Relaxed surfaces of CaZnBa (P4/nmm)

Miller indices refer to the conventional cell with roughly a = 3.9 Å, c = 14.1 Å. A slab's termination, or an adsorbate's site, needn't be the most stable one. Unless it was free, the lattice is the bulk crystal's, which may come from another functional.

A (001) slab with H added as an adsorbate (8 Ba, 8 Ca, 1 H and 8 Zn atoms), relaxed in RPBE with the first 12 atoms held:
25
Lattice="7.8435 0 0 0 7.8435 0 0 0 26.1429" pbc="T T F"
Ba 0.98 0.98 6.556
Ba 4.902 0.98 6.556
Ba 0.98 4.902 6.556
Ba 4.902 4.902 6.556
Zn 2.941 2.941 8.629
Zn 6.863 2.941 8.629
Zn 2.941 6.863 8.629
Zn 6.863 6.863 8.629
Ca 0.98 0.98 10.337
Ca 4.902 0.98 10.337
Ca 0.98 4.902 10.337
Ca 4.902 4.902 10.337
Ca 2.957 2.957 13.28
Ca 6.847 2.957 13.28
Ca 2.957 6.847 13.28
Ca 6.847 6.847 13.28
Zn 0.98 0.98 14.739
Zn 4.902 0.98 15.004
Zn 0.98 4.902 15.004
Zn 4.902 4.902 15.081
Ba 2.877 2.877 17.115
Ba 6.927 2.877 17.115
Ba 2.877 6.927 17.115
Ba 6.927 6.927 17.115
H 0.98 0.98 18.031

A (001) slab with H added as an adsorbate (8 Ba, 8 Ca, 1 H and 8 Zn atoms), relaxed in RPBE with the first 12 atoms held:
25
Lattice="7.8435 0 0 0 7.8435 0 0 0 26.1429" pbc="T T F"
Ba 0.98 0.98 6.556
Ba 4.902 0.98 6.556
Ba 0.98 4.902 6.556
Ba 4.902 4.902 6.556
Zn 2.941 2.941 8.629
Zn 6.863 2.941 8.629
Zn 2.941 6.863 8.629
Zn 6.863 6.863 8.629
Ca 0.98 0.98 10.337
Ca 4.902 0.98 10.337
Ca 0.98 4.902 10.337
Ca 4.902 4.902 10.337
Ca 2.941 2.94 13.311
Ca 6.863 2.934 13.262
Ca 2.941 6.865 13.311
Ca 6.863 6.87 13.262
Zn 0.966 0.98 14.971
Zn 4.917 0.98 14.971
Zn 0.929 4.902 14.997
Zn 4.954 4.902 14.997
Ba 6.863 2.955 17.055
Ba 6.863 6.849 17.055
Ba 2.941 2.896 17.212
Ba 2.941 6.908 17.212
H 2.941 0.98 18.817

A (001) slab with NH2 added as an adsorbate (8 Ba, 8 Ca, 2 H, 1 N and 8 Zn atoms), relaxed in RPBE with the first 12 atoms held:
27
Lattice="7.8435 0 0 0 7.8435 0 0 0 26.1429" pbc="T T F"
Ba 0.98 0.98 6.556
Ba 4.902 0.98 6.556
Ba 0.98 4.902 6.556
Ba 4.902 4.902 6.556
Zn 2.941 2.941 8.629
Zn 6.863 2.941 8.629
Zn 2.941 6.863 8.629
Zn 6.863 6.863 8.629
Ca 0.98 0.98 10.337
Ca 4.902 0.98 10.337
Ca 0.98 4.902 10.337
Ca 4.902 4.902 10.337
Ca 6.872 6.871 13.23
Ca 2.924 2.923 13.287
Ca 6.863 2.96 13.305
Ca 2.961 6.863 13.305
Zn 0.948 0.947 14.805
Zn 4.91 4.909 14.87
Zn 4.932 1.002 15.021
Zn 1.003 4.931 15.02
Ba 6.686 6.685 16.995
Ba 7.185 2.755 17.233
Ba 3.108 3.108 17.168
Ba 2.754 7.181 17.23
N 1.535 1.531 18.751
H 0.853 0.871 19.159
H 1.939 1.936 19.613

A (001) slab with NH2 added as an adsorbate (8 Ba, 8 Ca, 2 H, 1 N and 8 Zn atoms), relaxed in RPBE with the first 12 atoms held:
27
Lattice="7.8435 0 0 0 7.8435 0 0 0 26.1429" pbc="T T F"
Ba 0.98 0.98 6.556
Ba 4.902 0.98 6.556
Ba 0.98 4.902 6.556
Ba 4.902 4.902 6.556
Zn 2.941 2.941 8.629
Zn 6.863 2.941 8.629
Zn 2.941 6.863 8.629
Zn 6.863 6.863 8.629
Ca 0.98 0.98 10.337
Ca 4.902 0.98 10.337
Ca 0.98 4.902 10.337
Ca 4.902 4.902 10.337
Ca 2.965 2.965 13.237
Ca 6.84 6.84 13.237
Ca 6.847 2.957 13.324
Ca 2.957 6.847 13.324
Zn 0.98 0.98 14.674
Zn 4.902 0.98 15.013
Zn 0.98 4.902 15.013
Zn 4.902 4.902 15.063
Ba 2.766 2.766 17.003
Ba 7.038 7.038 17.003
Ba 6.827 2.978 17.269
Ba 2.978 6.827 17.269
N 0.98 0.98 18.609
H 0.43 0.43 19.29
H 1.531 1.531 19.29

A (001) slab (8 Ba, 8 Ca and 8 Zn atoms), relaxed in RPBE with the first 12 atoms held:
24
Lattice="7.8435 0 0 0 7.8435 0 0 0 26.1429" pbc="T T F"
Ba 0.98 0.98 6.556
Ba 4.902 0.98 6.556
Ba 0.98 4.902 6.556
Ba 4.902 4.902 6.556
Zn 2.941 2.941 8.629
Zn 6.863 2.941 8.629
Zn 2.941 6.863 8.629
Zn 6.863 6.863 8.629
Ca 0.98 0.98 10.337
Ca 4.902 0.98 10.337
Ca 0.98 4.902 10.337
Ca 4.902 4.902 10.337
Ca 2.939 2.939 13.293
Ca 6.862 2.943 13.3
Ca 2.943 6.862 13.3
Ca 6.866 6.866 13.294
Zn 0.98 0.98 15.009
Zn 4.902 0.983 15.017
Zn 0.983 4.902 15.017
Zn 4.903 4.903 14.997
Ba 6.877 2.93 17.111
Ba 2.954 2.954 17.097
Ba 2.931 6.876 17.111
Ba 6.856 6.856 17.1
